Relaxed structures: Os(0001) on Y2SiO5(001) (X2 oxyorthosilicate structure)

The metal film is strained to fit the substrate, and the learned potential PET-MAD placed it. DFT then relaxed the substrate's upper half and the film's two nearest planes, with the rest of the film rigid.

The substrate's slab alone (40 O, 8 Si and 16 Y atoms), relaxed in r2SCAN+rVV10:
64
Lattice="-5.1204 -6.0694 0 10.7612 -6.0694 0 0 0 27.4077" pbc="T T F"
O 1.814 -6.316 5.5
O 9.755 -6.316 5.5
Y 4.06 -7.128 5.669
Y 1.24 -1.059 5.669
O 4.985 -9.04 5.752
O 2.164 -2.97 5.752
O -3.149 -5.138 6.25
O 4.791 -5.138 6.25
Y 3.616 -10.495 6.514
O -0.164 -7.99 6.462
O 7.777 -7.99 6.462
Y 0.795 -4.426 6.514
Si 1.278 -7.388 6.63
Si 9.219 -7.388 6.63
O 2.528 -8.464 6.711
O -0.293 -2.395 6.711
Y 6.379 -9.077 7.683
Si -2.506 -5.522 7.696
Si 5.435 -5.522 7.696
Y 3.559 -3.008 7.683
O -2.897 -7.14 7.769
O 5.044 -7.14 7.769
O -0.93 -5.231 7.824
O 7.011 -5.231 7.824
O 1.5 -6.542 8.027
O 9.441 -6.542 8.027
O 4.325 -9.807 8.432
O 1.505 -3.737 8.432
O -3.4 -4.798 8.832
O 4.541 -4.798 8.832
Y 3.204 -7.774 9.018
Y 0.383 -1.705 9.018
Y 0.479 -5.25 9.632
Y 8.42 -5.25 9.632
O -0.974 -8.387 9.757
O 6.967 -8.387 9.757
O 2.138 -9.334 10.244
O -0.683 -3.265 10.244
O 2.153 -6.521 10.629
O 10.094 -6.521 10.629
O 4.574 -7.855 10.864
Si -1.778 -7.601 10.919
Si 6.163 -7.601 10.92
O -1.372 -5.986 10.855
O 6.569 -5.986 10.855
O 1.754 -1.785 10.864
Y -2.737 -4.023 10.982
Y 5.204 -4.023 10.982
Si 5.205 -11.775 12.038
O 3.961 -10.69 11.966
Si 2.385 -5.705 12.038
O 1.14 -4.621 11.966
Y 2.85 -8.681 12.167
O -4.108 -5.124 12.223
O 3.832 -5.124 12.223
Y 0.03 -2.611 12.167
O -1.059 -8.02 12.324
O 6.882 -8.02 12.324
O -1.325 -4.092 12.905
O 6.616 -4.092 12.905
Y -0.396 -6.001 12.951
Y 7.545 -6.001 12.951
O 1.839 -6.786 13.157
O 9.78 -6.786 13.157

The strained film alone (60 Os atoms), relaxed in r2SCAN+rVV10:
60
Lattice="-5.1204 -6.0694 0 10.7612 -6.0694 0 0 0 27.4077" pbc="T T F"
Os 6.921 -9.989 15.342
Os 4.086 -9.584 15.342
Os 1.251 -9.179 15.342
Os 8.627 -7.965 15.342
Os 5.793 -7.561 15.342
Os 2.957 -7.156 15.342
Os 0.123 -6.751 15.342
Os -2.712 -6.347 15.342
Os 10.334 -5.942 15.342
Os 7.499 -5.538 15.342
Os 4.664 -5.133 15.342
Os 1.829 -4.728 15.342
Os -1.006 -4.324 15.342
Os 3.536 -2.705 15.342
Os 0.701 -2.301 15.342
Os 5.408 -10.492 17.436
Os 2.573 -10.087 17.436
Os 7.115 -8.468 17.436
Os 4.28 -8.064 17.436
Os 1.445 -7.659 17.436
Os -1.39 -7.255 17.436
Os 8.822 -6.445 17.436
Os 5.987 -6.041 17.436
Os 3.152 -5.636 17.436
Os 0.317 -5.231 17.436
Os -2.518 -4.827 17.436
Os 4.859 -3.613 17.436
Os 2.024 -3.208 17.436
Os -0.811 -2.804 17.436
Os 0.896 -0.781 17.436
Os 6.925 -9.994 19.582
Os 4.09 -9.589 19.582
Os 1.255 -9.184 19.582
Os 8.632 -7.97 19.582
Os 5.797 -7.566 19.582
Os 2.962 -7.161 19.582
Os 0.127 -6.757 19.582
Os -2.708 -6.352 19.582
Os 10.339 -5.947 19.582
Os 7.504 -5.543 19.582
Os 4.669 -5.138 19.582
Os 1.834 -4.733 19.582
Os -1.001 -4.329 19.582
Os 3.541 -2.71 19.582
Os 0.706 -2.306 19.582
Os 5.411 -10.533 21.738
Os 2.576 -10.129 21.738
Os 7.118 -8.51 21.738
Os 4.283 -8.105 21.738
Os 1.448 -7.701 21.738
Os -1.387 -7.296 21.738
Os 8.825 -6.487 21.738
Os 5.99 -6.082 21.738
Os 3.155 -5.678 21.738
Os 0.32 -5.273 21.738
Os -2.515 -4.868 21.738
Os 4.862 -3.654 21.738
Os 2.027 -3.25 21.738
Os -0.808 -2.845 21.738
Os 0.899 -0.822 21.738
